Relaxed structures: amorphous SiO2/HfO2 with an oxide layer of 75% Cs and 25% Al

Each slab has the added oxide between SiO2 below and HfO2 above. Learned potentials melted, quenched and relaxed it. DFT then relaxed only its middle, for up to 12 steps.

A slab (Al2Cs6Hf24O102Si24), relaxed in r2SCAN:
158
Lattice="10.5 0 0 0 10.5 0 0 0 30" pbc="T T F"
O 8.869 8.301 5.295
O 10.175 5.834 5.417
O 6.502 7.397 5.543
O 6.655 10.052 5.546
O 0.759 0.532 5.553
O 0.396 3.266 5.598
O 6.299 2.237 5.682
O 8.28 4 5.697
O 0.887 8.255 5.857
Si 7.415 8.677 5.94
Si 10.03 7.358 5.983
Si 9.808 4.388 6.091
O 5.803 4.938 6.095
Si 6.811 3.659 6.288
Si 0.844 1.93 6.403
Si 6.358 0.833 6.527
Si 0.954 9.727 6.539
Si 6.037 6.415 6.738
O 2.39 1.992 6.966
O 4.859 0.7 7.243
O 2.43 9.941 7.207
O 7.738 0.859 7.425
O 4.779 7.23 7.38
O 9.678 7.114 7.547
O 10.222 1.77 7.603
O 7.6 8.695 7.582
O 10.159 9.803 7.561
Si 3.263 0.778 7.677
O 9.866 4.404 7.706
O 6.827 3.411 7.885
O 7.197 6.24 7.897
Si 9.21 0.554 8.072
Si 8.287 7.394 8.315
O 2.878 5.903 8.447
O 4.265 3.652 8.704
Si 3.914 7.117 8.723
O 1.464 3.681 8.872
Si 5.774 3.189 9.087
O 3.249 8.535 9.148
Si 2.888 4.4 9.152
O 3.066 0.711 9.265
Si 0.013 4.382 9.264
O 8.748 0.337 9.621
O 6.069 1.623 9.559
O 5.055 6.902 9.92
O 8.501 7.697 9.858
Si 2.879 9.808 10.11
O 9.347 3.562 10.177
O 0.471 5.541 10.325
Si 7.214 0.838 10.36
O 6.155 4.06 10.374
Al 8.602 9.217 10.648
O 3.106 4.293 10.736
O 1.375 9.58 10.673
O 6.972 9.885 10.957
O 3.913 10.098 11.315
O 3.056 6.852 11.372
O 7.826 1.794 11.497
Si 4.626 6.984 11.504
Si 8.769 3.114 11.639
Al 1.49 6.205 11.723
Si 5.973 4.329 11.94
O 9.578 9.325 12.008
O 5.653 5.882 12.223
Si 0.813 9.231 12.214
Si 2.982 3.803 12.262
O 7.578 4.062 12.424
O 0.607 7.539 12.413
O 2.209 2.402 12.48
O 9.978 2.785 12.65
O 4.657 3.58 12.633
O 4.906 8.169 12.598
Si 3.891 9.492 12.84
O 2.105 4.972 12.946
O 0.642 0.321 12.958
Cs 8.514 6.811 13.088
O 2.339 9.08 13.104
Si 0.823 1.899 13.261
Cs 7.326 0.05 13.948
O 4.503 10.341 14.029
O 0.884 2.175 14.813
Cs 4.099 2.323 15.578
Cs 9.016 3.64 15.604
Cs 4.479 6.447 15.641
Cs 1.647 10.058 15.656
O 6.24 4.239 16.615
O 4.324 3.03 18.466
O 8.212 3.026 18.459
Hf 6.283 4.237 18.501
O 4.397 5.533 18.541
O 1.028 8.32 18.519
O 4.524 8.295 18.493
O 7.994 8.305 18.521
O 1.02 0.254 18.603
O 4.503 0.256 18.575
O 8.011 0.253 18.572
O 1.007 3.058 18.557
O 1.01 5.525 18.607
O 8.129 5.515 18.574
Hf 2.735 4.22 19.02
Hf 2.781 9.464 19.029
Hf 6.266 9.485 18.997
Hf 9.749 9.466 19.003
Hf 9.791 4.23 19.053
Hf 4.52 1.693 20.033
Hf 8.011 1.686 20.027
Hf 1.011 1.649 20.085
O 6.267 2.746 20.073
Hf 4.551 6.845 20.063
Hf 1.017 6.906 20.08
Hf 7.977 6.856 20.062
O 2.745 2.781 20.43
O 9.778 2.78 20.445
O 2.782 8.021 20.377
O 9.759 8.022 20.356
O 6.255 8.06 20.371
O 2.761 0.258 20.55
O 6.265 0.267 20.545
O 9.765 0.253 20.54
O 6.257 5.552 20.457
O 2.76 5.522 20.575
O 9.78 5.531 20.589
O 1.009 1.427 22.217
O 4.513 1.422 22.216
O 8.018 1.425 22.221
O 1.013 6.677 22.229
O 4.515 6.672 22.226
O 8.02 6.674 22.225
O 1.016 4.15 22.425
O 4.513 4.146 22.415
O 8.018 4.149 22.42
O 1.017 9.397 22.417
O 4.518 9.395 22.411
O 8.021 9.397 22.414
Hf 2.768 0.012 22.696
Hf 6.269 0.013 22.7
Hf 9.768 0.016 22.703
Hf 2.766 5.264 22.712
Hf 6.265 5.263 22.706
Hf 9.767 5.266 22.713
Hf 1.015 2.674 23.807
Hf 4.513 2.674 23.802
Hf 8.015 2.677 23.807
Hf 1.018 7.93 23.812
Hf 4.519 7.928 23.806
Hf 8.02 7.929 23.807
O 2.763 1.381 24.168
O 6.265 1.381 24.173
O 9.765 1.384 24.177
O 2.767 3.823 24.239
O 6.262 3.823 24.23
O 9.765 3.825 24.239
O 2.768 6.635 24.183
O 6.27 6.633 24.177
O 9.767 6.636 24.187
O 2.77 9.078 24.23
O 6.269 9.075 24.228
O 9.769 9.08 24.234

A slab (Al2Cs6Hf24O102Si24), relaxed in r2SCAN:
158
Lattice="10.5 0 0 0 10.5 0 0 0 30" pbc="T T F"
O 4.819 0.511 5.315
O 2.461 5.691 5.479
O 5.513 8.206 5.467
O 2.208 0.648 5.643
O 7.657 6.452 5.62
O 1.726 8.403 5.582
O 7.354 10.024 5.583
O 10.147 10.12 5.555
O 3.628 3.132 5.669
O 5.112 5.533 5.656
O 10.402 6.494 5.849
Si 5.764 9.775 5.91
Si 3.611 1.467 5.992
Si 3.704 4.766 6.082
Si 6.106 6.777 6.059
Si 1.471 6.856 6.117
Si 1.202 9.896 6.062
Si 8.765 9.824 6.4
Si 8.962 6.721 6.591
O 8.879 8.307 6.996
O 5.441 9.821 7.517
O 8.666 0.412 7.589
O 3.866 1.414 7.592
O 8.414 3.063 7.737
O 3.632 4.993 7.702
O 1.766 6.825 7.726
O 6.324 6.992 7.664
O 1.096 9.805 7.666
O 8.94 5.704 7.87
Si 5.03 0.634 8.409
Si 7.987 1.631 8.386
O 6.371 1.542 8.459
Si 3.048 6.274 8.547
Si 8.961 4.293 8.667
O 4.09 7.516 8.745
O 0.04 3.918 9.028
O 1.318 1.642 9.081
Si 5.641 7.129 9.077
Si 1.208 0.011 9.214
O 6.387 8.373 9.724
O 4.95 0.128 9.908
O 8.281 1.398 9.969
Si 0.794 2.88 10.018
O 8.053 4.415 10.001
O 2.774 5.682 9.986
O 5.834 5.832 9.995
O 2.509 9.894 9.958
O 0.049 10.325 10.42
O 4.279 3.191 10.608
Si 5.724 9.413 10.706
O 1.855 3.65 10.947
Si 3.258 4.442 10.913
Si 7.117 5.405 10.989
Cs 0.075 7.233 11.103
O 10.413 2.306 11.229
Si 7.543 0.969 11.359
Si 3.175 9.869 11.482
O 6.982 9.963 11.501
O 7.973 6.559 11.593
O 4.485 8.881 11.571
O 6.26 1.857 11.701
Si 10.267 0.794 11.776
Si 4.673 2.157 11.843
O 3.644 0.883 11.956
O 6.339 4.59 12.179
O 3.701 5.175 12.274
O 8.765 0.862 12.407
O 2.132 9.1 12.413
O 0.711 0.543 13.048
O 4.556 3.005 13.218
Si 5.013 4.628 13.156
Si 1.244 9.576 13.743
O 0.042 8.593 14.011
Cs 1.211 3.713 14.054
O 5.191 5.312 14.538
Cs 7.837 6.742 14.511
O 2.321 9.848 14.898
O 2.544 2.117 15.914
Cs 5.437 2.685 16.026
Cs 8.744 10.388 16.023
Al 2.682 0.38 16.27
Cs 2.79 7.009 16.38
O 0.208 3.619 16.932
O 4.258 0.157 17.005
O 0.979 0.479 17.104
Al 1.259 2.265 17.079
O 6.594 2.11 18.748
O 9.295 5.681 18.745
O 9.319 9.046 18.696
O 9.439 1.918 18.764
O 1.476 2.303 18.826
O 4.068 5.52 18.789
O 1.291 5.69 18.811
O 4.026 8.79 18.81
O 6.504 8.995 18.76
Hf 5.087 0.198 18.885
O 4.134 2.177 18.86
O 6.541 5.536 18.876
O 1.312 8.904 18.88
Hf 10.468 3.932 18.983
Hf 0.067 0.21 19.124
Hf 5.274 3.811 19.336
Hf 5.246 7.233 19.314
Hf 10.46 7.323 19.282
Hf 7.941 1.975 20.261
Hf 7.939 5.554 20.339
Hf 7.85 9.107 20.309
O 3.754 0.246 20.401
Hf 2.726 2.091 20.373
O 8.99 3.793 20.418
Hf 2.617 5.522 20.354
Hf 2.676 8.97 20.355
O 9.059 0.236 20.572
O 1.281 0.337 20.74
O 6.507 0.285 20.716
O 3.813 3.837 20.727
O 3.8 7.218 20.724
O 9.016 7.349 20.656
O 1.239 3.866 20.76
O 6.523 7.318 20.836
O 6.538 3.788 20.853
O 1.257 7.274 20.852
O 2.418 2.049 22.469
O 7.67 2.05 22.487
O 2.413 5.548 22.468
O 7.666 5.553 22.486
O 2.419 9.062 22.47
O 7.674 9.059 22.487
O 10.388 2.05 22.673
O 5.144 2.052 22.679
O 10.385 5.548 22.669
O 5.14 5.553 22.673
O 5.146 9.054 22.678
O 10.391 9.051 22.675
Hf 1.005 0.301 22.955
Hf 6.26 0.303 22.972
Hf 1.002 3.799 22.953
Hf 6.256 3.802 22.969
Hf 1 7.3 22.951
Hf 6.255 7.303 22.97
Hf 8.922 2.047 24.07
Hf 3.665 2.051 24.06
Hf 8.92 5.548 24.069
Hf 3.664 5.551 24.057
Hf 8.925 9.05 24.07
Hf 3.668 9.055 24.058
O 2.374 0.306 24.43
O 7.628 0.302 24.448
O 2.371 3.803 24.426
O 7.624 3.801 24.443
O 2.371 7.303 24.42
O 7.625 7.302 24.443
O 4.814 0.301 24.492
O 10.072 0.299 24.49
O 4.811 3.804 24.487
O 10.067 3.798 24.487
O 4.81 7.302 24.488
O 10.067 7.296 24.485

A slab (Al2Cs6Hf24O102Si24), relaxed in r2SCAN:
158
Lattice="10.5 0 0 0 10.5 0 0 0 30" pbc="T T F"
O 3.032 5.545 5.286
O 1.016 7.548 5.32
O 3.666 2.724 5.362
O 10.329 9.98 5.511
O 8.821 7.913 5.587
O 4.324 0.111 5.747
O 6.169 8.656 5.71
O 1.853 0.997 5.893
O 3.54 8.05 5.948
O 9.912 2.078 6.007
O 6.963 6.157 5.95
Si 2.386 6.914 5.967
Si 10.304 8.427 5.989
Si 3.625 4.202 6.052
Si 3.38 1.358 6.214
Si 0.332 0.782 6.329
Si 7.364 7.682 6.254
Si 4.714 9.126 6.292
O 7.902 3.769 6.439
O 5.187 4.408 6.419
O 10.488 4.592 6.731
Si 6.7 4.818 6.796
Si 9.413 3.357 6.874
O 2.556 3.998 7.275
O 1.871 6.428 7.451
O 10.494 8.426 7.619
Si 1.29 4.928 7.687
O 3.558 1.579 7.821
O 0.295 0.471 7.933
O 7.48 7.823 7.854
O 4.841 9.188 7.893
O 9.469 2.91 8.435
O 6.757 5.049 8.408
Si 10.331 9.633 8.708
O 4.723 3.605 9.035
O 8.84 10.466 8.994
O 5.529 0.93 9.203
Si 4.312 2.022 9.165
O 0.991 4.672 9.248
Si 9.091 1.589 9.335
Si 5.332 9.811 9.346
Si 6.946 7.429 9.384
Si 5.717 4.797 9.62
O 5.59 6.453 9.832
O 6.594 8.934 9.835
O 7.75 2.142 10.054
O 8.22 6.898 10.194
O 0.418 9.535 10.232
O 10.348 1.622 10.371
O 3.34 1.811 10.448
O 4.42 9.651 10.69
Si 1.003 4.965 10.832
O 6.25 4.108 11.005
O 8.763 4.452 10.991
O 0.059 6.254 11.13
Si 7.676 3.29 11.19
Si 0.142 0.335 11.275
O 2.549 5.143 11.442
Si 8.928 6.047 11.401
Si 2.995 1.391 11.974
O 0.681 3.808 11.982
O 6.633 0.133 12.144
O 1.552 0.577 12.065
Si 5.171 9.855 12.2
O 9.376 0.172 12.281
O 7.795 2.471 12.581
Cs 2.243 7.936 12.706
O 4.091 0.508 12.766
Si 2.111 4.157 12.781
O 8.438 6.377 12.849
Si 7.918 0.827 12.904
O 2.939 2.746 12.864
O 5.182 8.554 13.069
Cs 5.281 5.722 13.541
O 2.11 4.922 14.136
O 7.961 0.633 14.463
Cs 7.635 8.339 14.797
Cs 9.958 5.41 15.087
Cs 0.455 0.593 15.15
O 1.011 8.154 15.429
Cs 5.359 1.721 15.473
O 3.996 7.09 16.063
Hf 2.35 8.007 16.703
O 3.265 9.823 16.74
O 6.696 5.874 16.786
Al 5.328 6.884 17.116
O 5.771 3.353 18.126
O 5.777 8.342 18.115
O 1.885 6.536 18.342
O 8.82 3.772 18.354
O 1.45 9.087 18.405
O 5.195 0.669 18.515
O 8.648 0.969 18.513
O 1.559 1.146 18.5
Hf 7.045 4.864 18.511
O 8.913 6.277 18.485
O 8.694 9.016 18.456
O 1.75 4.081 18.55
O 4.75 5.963 18.566
Hf 3.255 10.403 18.617
Hf 10.435 4.968 18.912
Hf 6.967 10.111 18.886
Hf 10.327 10.264 18.975
Al 3.172 5.171 19.073
Hf 5.315 2.408 19.836
O 3.535 8.784 19.847
Hf 8.669 2.413 19.989
Hf 1.811 2.519 19.996
O 3.639 3.628 19.961
Hf 5.203 7.501 19.98
Hf 8.667 7.605 19.956
Hf 1.684 7.726 20.022
O 6.917 6.245 20.246
O 7.012 3.547 20.282
O 10.448 3.526 20.295
O 10.392 8.799 20.344
O 6.962 0.997 20.427
O 3.393 1.125 20.401
O 6.89 8.788 20.357
O 10.4 1.025 20.499
O 0.055 6.278 20.456
O 3.29 6.302 20.512
O 1.686 2.188 22.118
O 5.193 2.19 22.113
O 8.696 2.184 22.122
O 1.682 7.436 22.119
O 5.192 7.435 22.115
O 8.688 7.434 22.118
O 1.687 4.911 22.307
O 5.189 4.914 22.308
O 8.687 4.907 22.307
O 1.691 10.163 22.31
O 5.195 10.165 22.298
O 8.697 10.16 22.31
Hf 3.444 0.783 22.596
Hf 6.947 0.783 22.596
Hf 10.444 0.783 22.607
Hf 3.437 6.031 22.6
Hf 6.941 6.031 22.602
Hf 10.436 6.03 22.6
Hf 1.689 3.447 23.699
Hf 5.191 3.448 23.697
Hf 8.689 3.446 23.703
Hf 1.688 8.697 23.699
Hf 5.19 8.7 23.692
Hf 8.69 8.695 23.7
O 3.445 2.159 24.064
O 6.941 2.159 24.066
O 10.444 2.158 24.079
O 3.438 4.599 24.127
O 6.939 4.6 24.131
O 10.437 4.598 24.128
O 3.438 7.411 24.064
O 6.941 7.409 24.07
O 10.438 7.406 24.07
O 3.444 9.85 24.121
O 10.441 9.848 24.135
O 6.939 9.851 24.122

A slab (Al2Cs6Hf24O102Si24), relaxed in r2SCAN:
158
Lattice="10.5 0 0 0 10.5 0 0 0 30" pbc="T T F"
O 9.397 2.346 5.241
O 8.346 4.826 5.248
O 0.727 4.237 5.275
Si 9.644 3.925 5.643
O 1.41 1.772 5.711
O 10.32 10.194 5.732
O 3.377 3.662 5.918
O 6.551 6.678 5.855
Si 10.37 1.303 6.027
Si 1.814 3.294 6.121
O 2.364 9.515 6.236
Si 7.235 5.285 6.365
O 6.019 4.172 6.51
O 4.699 8.564 6.46
Si 0.819 9.331 6.687
O 4.219 6.012 6.78
Si 5.361 7.169 6.847
Si 4.443 4.417 6.902
O 0.429 7.787 7.015
O 9.6 4.135 7.23
Si 3.451 9.07 7.364
O 9.992 1.498 7.609
O 1.483 3.366 7.719
O 7.773 5.666 7.874
O 2.749 7.837 8.202
O 0.869 9.965 8.187
Si 0.24 4.218 8.348
O 4.112 3.984 8.427
Si 1.226 7.245 8.364
O 5.928 7.349 8.375
O 4.053 10.207 8.367
O 0.948 5.666 8.46
Si 10.428 0.563 8.862
Si 7.02 6.408 9.08
O 9.069 10.362 9.405
O 6.337 0.064 9.739
O 9.838 3.712 9.667
Si 4.657 4.637 9.81
O 6.12 5.314 9.842
O 0.682 7.774 9.783
Si 4.725 10.249 9.863
O 0.769 1.306 10.02
O 8.069 7.224 9.985
Si 7.819 0.177 10.386
O 3.493 5.646 10.356
O 4.051 0.98 10.688
O 4.407 8.927 10.744
O 8.104 1.756 10.832
O 1.825 3.677 10.752
O 4.821 3.485 10.915
Si 9.025 3.135 11.002
Si 1.133 2.294 11.25
Si 2.46 5.017 11.439
Si 0.876 7.595 11.368
Si 8.327 7.815 11.481
O 7.872 9.421 11.491
O 8.202 4.32 11.707
O 1.289 6.061 11.797
O 2.001 8.6 11.91
O 10.243 2.674 12.007
O 9.882 7.835 11.961
Si 3.644 8.677 12.22
Si 3.65 1.105 12.254
O 2.1 1.597 12.33
Si 4.72 3.744 12.509
O 7.525 6.789 12.464
O 3.284 4.513 12.763
Si 7.483 5.185 12.929
O 5.947 4.609 13.035
O 3.811 10.181 12.963
O 4.571 2.209 13.065
O 4.231 7.567 13.12
Cs 6.558 9.391 14.222
O 8.17 4.943 14.33
Cs 0.68 4.442 14.851
O 7.871 7.251 15.87
Al 7.841 5.477 16.07
Cs 4.319 2.026 16.236
Cs 4.389 7.586 16.314
Cs 0.709 8.187 16.374
Cs 8.937 1.731 16.476
O 6.374 4.805 16.792
O 9.274 4.772 16.845
O 6.472 9.814 17.136
O 2.753 9.886 17.117
Hf 7.838 8.343 17.551
O 9.294 9.748 17.785
O 6.571 7.021 18.494
O 0.997 3.575 18.552
O 4.135 3.74 18.593
O 9.097 7.021 18.587
Hf 5.867 5.051 18.735
O 1.018 6.158 18.731
O 4.384 1.111 18.779
O 7.461 1.665 18.752
Hf 9.76 4.972 18.789
O 4.043 6.238 18.788
O 0.815 0.593 19.019
Hf 2.808 10.237 18.987
Hf 6.191 0.045 19.053
Hf 2.528 4.809 19.241
O 7.788 4.703 19.338
O 4.674 9.191 19.537
Al 9.737 10.239 19.454
O 7.495 9.119 19.677
O 2.313 8.504 19.908
Hf 0.806 2.212 20.283
O 9.675 3.453 20.264
Hf 7.85 7.205 20.272
Hf 4.3 2.39 20.368
Hf 7.749 2.714 20.399
O 5.893 3.634 20.427
Hf 0.711 7.384 20.396
Hf 4.175 7.477 20.354
O 9.943 8.815 20.426
O 9.447 0.996 20.735
O 2.509 3.456 20.683
O 2.627 0.958 20.805
O 5.973 6.41 20.826
O 6.025 1.058 20.866
O 9.584 6.107 20.858
O 2.537 6.157 20.882
O 0.781 2.144 22.474
O 4.287 2.14 22.471
O 7.787 2.142 22.472
O 0.779 7.395 22.486
O 4.286 7.391 22.483
O 7.787 7.394 22.485
O 0.789 4.868 22.679
O 4.289 4.866 22.675
O 7.79 4.867 22.677
O 0.787 10.115 22.672
O 4.288 10.113 22.669
O 7.789 10.114 22.672
Hf 2.538 0.729 22.955
Hf 6.04 0.728 22.955
Hf 9.537 0.732 22.957
Hf 2.538 5.981 22.969
Hf 6.04 5.98 22.968
Hf 9.538 5.984 22.972
Hf 0.788 3.392 24.061
Hf 4.289 3.391 24.058
Hf 7.79 3.391 24.06
Hf 0.787 8.648 24.067
Hf 4.288 8.647 24.064
Hf 7.788 8.646 24.066
O 2.537 2.098 24.425
O 6.038 2.097 24.427
O 9.537 2.099 24.432
O 2.535 7.352 24.439
O 6.037 7.351 24.44
O 9.535 7.352 24.447
O 2.542 4.539 24.492
O 6.039 4.538 24.49
O 9.54 4.54 24.493
O 2.539 9.794 24.486
O 6.037 9.793 24.487
O 9.538 9.795 24.489

A slab (Al2Cs6Hf24O102Si24), relaxed in r2SCAN:
158
Lattice="10.5 0 0 0 10.5 0 0 0 30" pbc="T T F"
O 9.19 0.723 5.335
O 6.332 1.3 5.314
O 3.861 0.31 5.477
O 1.359 10.039 5.56
O 3.289 8.157 5.741
O 3.444 5.372 5.893
Si 7.74 1.018 6.088
Si 2.856 9.693 6.123
Si 10.483 0.13 6.206
Si 4.929 1.329 6.168
O 4.402 2.863 6.248
Si 3.821 6.833 6.52
O 5.456 6.79 6.537
Si 3.469 4.04 6.843
O 7.414 4.981 6.807
O 1.947 3.514 6.893
O 8.003 7.577 6.903
O 7.447 10.14 6.87
O 9.841 3.925 7.041
O 0.426 1.409 7.076
O 7.867 2.301 7.075
O 9.927 9.384 7.079
Si 6.879 6.454 7.232
Si 0.567 2.962 7.467
Si 8.284 3.799 7.503
Si 8.409 9.022 7.508
O 5.157 0.792 7.701
O 3.045 9.826 7.753
O 3.082 6.84 7.998
O 3.98 4.497 8.348
O 5.314 8.679 8.521
Si 4.472 10.071 8.527
O 6.716 6.516 8.851
O 0.556 2.949 9.085
O 8.104 3.951 9.094
O 8.279 9.181 9.1
Si 3.401 5.779 9.194
Si 5.723 7.517 9.612
Cs 0.83 10.266 9.755
Si 9.721 3.809 9.887
O 2.218 5.414 10.135
O 4.498 6.597 10.131
O 4.094 10.404 10.051
O 10.196 5.308 10.165
O 3.768 2.586 10.419
Si 7.962 8.94 10.694
O 6.592 8.034 10.866
Si 3.916 1.217 11.111
Si 0.993 5.556 11.225
O 9.355 3.095 11.257
O 7.51 10.352 11.265
Cs 5.986 4.056 11.363
O 9.26 8.406 11.42
O 0.991 7.158 11.579
O 2.641 0.707 12.048
O 5.317 1.104 11.975
O 1.054 4.579 12.427
Si 6.775 0.634 12.474
Si 10.485 8.059 12.519
O 0.9 9.439 12.642
O 0.034 1.333 12.666
O 7.785 1.87 12.655
Si 9.323 2.401 12.728
Si 1.352 0.449 13.02
Cs 4.028 8.486 13.31
O 9.994 7.508 13.877
O 6.577 10.393 13.886
O 9.291 3.149 14.165
O 1.759 0.604 14.552
O 4.284 1.397 14.712
Al 5.924 0.995 15.138
O 6.883 2.44 15.211
Cs 0.737 5.252 15.215
Si 3.052 0.761 15.569
Si 8.374 2.943 15.555
Cs 8.745 9.244 15.959
O 3.47 9.733 15.997
O 8.116 4.491 16.069
Cs 4.596 4.266 16.233
O 9.146 2.047 16.633
O 5.921 0.354 16.748
O 2.712 1.739 16.78
O 5.835 8.117 16.992
Al 4.699 9.518 17.239
O 9.294 6.541 17.252
Si 8.508 5.17 17.487
O 9.335 4.101 18.377
O 7.964 0.369 18.503
O 1.386 3.403 18.535
O 7.224 5.513 18.5
O 4.276 0.327 18.55
Hf 6.113 1.371 18.599
O 0.727 0.856 18.742
Hf 9.414 1.89 18.724
O 1.069 6.055 18.687
Hf 6.081 7.301 18.74
O 4.139 8.457 18.705
Hf 2.577 1.821 18.832
O 4.568 2.898 18.85
O 7.979 8.184 18.918
O 0.979 8.566 18.928
O 4.472 5.915 18.956
Hf 9.898 7.278 19.098
O 7.471 2.724 19.184
Hf 2.672 7.073 19.332
Hf 0.876 4.472 20.083
O 6.103 0.353 20.329
Hf 4.26 4.327 20.285
Hf 8.041 4.345 20.259
O 9.58 5.747 20.341
Hf 7.912 9.734 20.257
O 2.609 0.392 20.422
O 9.479 0.491 20.439
Hf 4.287 9.771 20.364
Hf 0.76 10.033 20.361
O 9.715 3.133 20.64
O 2.582 5.546 20.622
O 6.003 8.317 20.596
O 2.631 3.059 20.688
O 2.716 8.38 20.815
O 9.665 8.531 20.763
O 6.132 4.168 20.879
O 0.877 1.46 22.356
O 4.373 1.461 22.358
O 7.876 1.46 22.357
O 0.877 6.711 22.36
O 4.374 6.71 22.361
O 7.873 6.712 22.361
O 0.874 3.982 22.549
O 4.375 3.982 22.554
O 7.875 3.982 22.552
O 0.874 9.232 22.552
O 4.378 9.234 22.55
O 7.874 9.232 22.555
Hf 2.624 2.864 22.842
Hf 6.124 2.865 22.842
Hf 9.625 2.864 22.841
Hf 2.626 8.114 22.845
Hf 6.123 8.113 22.847
Hf 9.625 8.114 22.846
Hf 0.875 0.199 23.938
Hf 4.376 0.199 23.939
Hf 7.875 0.198 23.94
Hf 0.875 5.447 23.939
Hf 4.374 5.448 23.943
Hf 7.875 5.448 23.941
O 2.623 1.488 24.314
O 6.126 1.482 24.309
O 9.625 1.484 24.31
O 2.625 6.739 24.317
O 6.122 6.733 24.317
O 9.625 6.735 24.315
O 2.622 4.297 24.368
O 6.126 4.293 24.371
O 9.625 4.295 24.369
O 2.626 9.548 24.367
O 6.124 9.542 24.376
O 9.626 9.544 24.372

A slab (Al2Cs6Hf24O102Si24), relaxed in r2SCAN:
158
Lattice="10.5 0 0 0 10.5 0 0 0 30" pbc="T T F"
O 3.067 4.83 5.271
O 4.667 7.1 5.339
O 5.625 4.54 5.391
O 2.52 8.545 5.466
O 5.421 1.825 5.652
O 1.335 2.779 5.68
O 0.708 10.421 5.723
Si 4.436 5.567 5.785
O 0.04 7.7 5.801
O 4.965 9.688 5.784
O 9.241 5.176 5.911
O 7.597 3.036 6.15
Si 4.02 8.399 6.075
O 3.071 0.876 6.172
Si 1.106 8.886 6.183
Si 1.522 1.25 6.286
Si 5.995 3.208 6.256
Si 2.011 4.146 6.313
Si 4.64 0.647 6.417
Si 10.241 6.297 6.579
O 1.077 5.396 6.767
Si 8.636 4.002 6.881
O 4.352 5.691 7.406
O 9.753 3.099 7.622
O 2.792 3.655 7.666
O 3.855 8.33 7.705
O 1.115 1.322 7.831
O 5.402 3.393 7.78
O 1.316 8.785 7.81
O 5.012 0.699 8.001
O 7.817 4.798 8.037
O 9.558 6.74 7.998
Si 4.153 4.334 8.265
Si 10.461 2.067 8.639
Si 2.661 8.774 8.727
Si 8.626 5.834 8.966
O 9.383 0.98 9.19
O 3.042 10.179 9.414
Si 4.467 0.45 9.507
O 8.162 9.187 9.59
O 4.149 4.752 9.8
O 7.49 6.625 9.777
O 2.537 7.655 9.86
O 0.543 2.711 10.024
O 9.507 4.966 9.985
O 5.549 9.965 10.233
O 4.237 1.818 10.336
Si 9.141 10.328 10.286
Si 6.987 9.468 10.713
O 10.466 9.835 11.04
O 0.571 6.603 11.163
Si 4.36 5.149 11.349
Si 2.057 7.22 11.331
O 7.903 0.182 11.383
Si 9.957 5.5 11.444
Si 7.188 6.631 11.357
Si 0.724 2.807 11.637
O 5.842 5.78 11.667
O 6.829 8.178 11.708
O 3.186 6.156 11.834
Si 3.858 2.209 11.918
O 2.227 2.409 12.015
O 8.478 5.913 12.104
O 4.381 3.772 12.169
O 0.238 4.29 12.162
O 1.819 8.46 12.329
O 10.212 1.913 12.531
Si 0.296 9.126 12.534
Cs 7.237 2.718 12.618
O 4.582 1.269 12.926
O 9.676 8.193 13.08
O 0.625 10.316 13.619
Si 10.269 1.143 13.985
O 8.752 1.019 14.524
Cs 6.802 9.485 14.544
Cs 5.941 5.459 14.993
Cs 3.201 0.354 15.248
O 0.43 1.787 15.336
O 3.448 6.505 15.574
Cs 0.213 7.213 15.612
Hf 9.293 1.345 16.578
O 7.965 2.857 16.83
O 5.206 8.749 16.887
O 5.589 0.992 17.028
O 8.902 9.933 16.956
Hf 3.732 7.468 17.138
Cs 2.248 3.725 17.198
O 5.305 3.929 17.152
O 2.166 8.695 17.177
Al 6.282 2.529 17.397
O 10.061 2.277 18.215
Hf 5.401 10.032 18.434
O 10.278 5.178 18.483
O 3.973 5.924 18.536
O 7.083 5.486 18.617
O 3.496 0.502 18.696
O 7.306 0.472 18.771
Hf 8.745 3.868 18.811
Al 5.332 4.601 18.816
Hf 8.711 9.465 18.917
O 0.194 10.267 18.866
Hf 2.09 9.473 19.023
O 6.791 3.017 19.126
O 6.84 8.479 19.209
O 3.971 8.487 19.35
O 4.366 3.331 19.64
O 9.201 7.641 19.697
O 1.595 7.654 19.801
O 1.702 2.563 19.992
Hf 0.163 1.413 20.128
Hf 0.154 6.219 20.105
Hf 7.278 6.722 20.122
Hf 3.496 1.794 20.336
Hf 3.481 6.728 20.323
Hf 7.232 1.535 20.445
O 8.99 2.63 20.409
O 5.381 0.562 20.612
O 8.805 5.274 20.643
O 5.402 5.813 20.636
O 8.825 0.076 20.691
O 1.95 5.385 20.705
O 1.881 0.128 20.754
O 0.12 3.578 22.292
O 3.617 3.576 22.293
O 7.117 3.577 22.291
O 0.119 8.828 22.29
O 3.618 8.826 22.291
O 7.119 8.827 22.288
O 0.12 0.855 22.485
O 3.62 0.854 22.485
O 7.119 0.854 22.484
O 0.12 6.104 22.485
O 3.619 6.103 22.488
O 7.12 6.103 22.484
Hf 1.868 4.99 22.777
Hf 5.369 4.99 22.776
Hf 8.87 4.99 22.776
Hf 1.869 10.241 22.775
Hf 5.369 10.241 22.774
Hf 8.87 10.242 22.773
Hf 0.12 2.326 23.874
Hf 3.62 2.326 23.876
Hf 7.119 2.326 23.875
Hf 0.12 7.577 23.875
Hf 3.62 7.576 23.875
Hf 7.12 7.576 23.872
O 8.869 3.619 24.248
O 1.867 8.871 24.248
O 5.37 8.872 24.248
O 8.868 8.87 24.245
O 1.87 1.179 24.299
O 5.369 1.18 24.299
O 8.869 1.179 24.298
O 1.867 3.621 24.251
O 5.369 3.622 24.25
O 1.869 6.43 24.3
O 5.371 6.431 24.298
O 8.87 6.429 24.3
